Relaxed structures: HfZn3Ga3

The amount of Ni in HfZn3Ga3 was varied, by putting it in place of one Zn atom in cells of 28 and 14 atoms. In each cell the atoms and the lattice relaxed.

Ni substituting for Zn in HfZn3Ga3 (R-3m), 8.33% Ni, relaxed in r2SCAN:
{"group": "C2/m", "cell": {"a": 11.344, "b": 11.015, "c": 7.881, "beta": 92.3}, "sites": [["Ga", "2c", 0, 0, 0.5], ["Ga", "2d", 0, 0.5, 0.5], ["Ga", "4e", 0.25, 0.25, 0], ["Ga", "8j", 0.1113, 0.3743, 0.7686], ["Ga", "8j", 0.1279, 0.1254, 0.746], ["Hf", "4h", 0, 0.2497, 0.5], ["Hf", "4i", 0.2494, 0.5, 0.0015], ["Ni", "2b", 0, 0.5, 0], ["Zn", "2a", 0, 0, 0], ["Zn", "4f", 0.25, 0.25, 0.5], ["Zn", "8j", 0.1203, 0.3742, 0.2395], ["Zn", "8j", 0.128, 0.1242, 0.2509]]}

Ni substituting for Zn in HfZn3Ga3 (R-3m), 8.33% Ni, relaxed in PBEsol:
{"group": "C2/m", "cell": {"a": 11.258, "b": 10.98, "c": 7.839, "beta": 92.01}, "sites": [["Ga", "2c", 0, 0, 0.5], ["Ga", "2d", 0, 0.5, 0.5], ["Ga", "4e", 0.25, 0.25, 0], ["Ga", "8j", 0.1119, 0.3742, 0.7679], ["Ga", "8j", 0.1273, 0.1253, 0.7467], ["Hf", "4h", 0, 0.2498, 0.5], ["Hf", "4i", 0.2491, 0.5, 0.0015], ["Ni", "2b", 0, 0.5, 0], ["Zn", "2a", 0, 0, 0], ["Zn", "4f", 0.25, 0.25, 0.5], ["Zn", "8j", 0.1205, 0.3742, 0.2399], ["Zn", "8j", 0.1284, 0.1242, 0.2512]]}

Ni substituting for Zn in HfZn3Ga3 (R-3m), 8.33% Ni, relaxed in HSE06:
{"group": "C2/m", "cell": {"a": 11.528, "b": 11.085, "c": 7.94, "beta": 92.79}, "sites": [["Ga", "2c", 0, 0, 0.5], ["Ga", "2d", 0, 0.5, 0.5], ["Ga", "4e", 0.25, 0.25, 0], ["Ga", "8j", 0.1114, 0.3748, 0.7694], ["Ga", "8j", 0.1278, 0.1256, 0.746], ["Hf", "4h", 0, 0.2497, 0.5], ["Hf", "4i", 0.2498, 0, 0.9985], ["Ni", "2b", 0, 0.5, 0], ["Zn", "2a", 0, 0, 0], ["Zn", "4f", 0.25, 0.25, 0.5], ["Zn", "8j", 0.1194, 0.3748, 0.2374], ["Zn", "8j", 0.1275, 0.1245, 0.2505]]}

Ni substituting for Zn in HfZn3Ga3 (R-3m), 16.7% Ni, relaxed in r2SCAN:
{"group": "C2/m", "cell": {"a": 9.409, "b": 5.515, "c": 9.919, "beta": 108.7}, "sites": [["Ga", "4i", 0.2251, 0.5, 0.2223], ["Ga", "8j", 0.0009, 0.2457, 0.7162], ["Hf", "4i", 0.2414, 0, 0.2515], ["Ni", "2d", 0, 0.5, 0.5], ["Zn", "2a", 0, 0, 0], ["Zn", "4e", 0.25, 0.25, 0], ["Zn", "4f", 0.25, 0.25, 0.5]]}

Ni substituting for Zn in HfZn3Ga3 (R-3m), 16.7% Ni, relaxed in PBEsol:
{"group": "C2/m", "cell": {"a": 9.392, "b": 5.495, "c": 9.815, "beta": 108.89}, "sites": [["Ga", "4i", 0.2253, 0.5, 0.225], ["Ga", "8j", 0.0018, 0.2454, 0.7186], ["Hf", "4i", 0.2417, 0, 0.2516], ["Ni", "2d", 0, 0.5, 0.5], ["Zn", "2a", 0, 0, 0], ["Zn", "4e", 0.25, 0.25, 0], ["Zn", "4f", 0.25, 0.25, 0.5]]}

Ni substituting for Zn in HfZn3Ga3 (R-3m), 16.7% Ni, relaxed in HSEsol:
{"group": "C2/m", "cell": {"a": 9.356, "b": 5.495, "c": 9.899, "beta": 108.29}, "sites": [["Ga", "4i", 0.2223, 0, 0.7233], ["Ga", "8j", 0.0038, 0.2544, 0.2146], ["Hf", "4i", 0.2383, 0.5, 0.7512], ["Ni", "2a", 0, 0, 0], ["Zn", "2d", 0, 0.5, 0.5], ["Zn", "4e", 0.25, 0.25, 0], ["Zn", "4f", 0.25, 0.25, 0.5]]}

Ni substituting for Zn in HfZn3Ga3 (R-3m), 16.7% Ni, relaxed in HSE06:
{"group": "C2/m", "cell": {"a": 9.451, "b": 5.555, "c": 10.037, "beta": 108.14}, "sites": [["Ga", "4i", 0.2223, 0, 0.7234], ["Ga", "8j", 0.0038, 0.2544, 0.2143], ["Hf", "4i", 0.2381, 0.5, 0.7511], ["Ni", "2a", 0, 0, 0], ["Zn", "2d", 0, 0.5, 0.5], ["Zn", "4e", 0.25, 0.25, 0], ["Zn", "4f", 0.25, 0.25, 0.5]]}
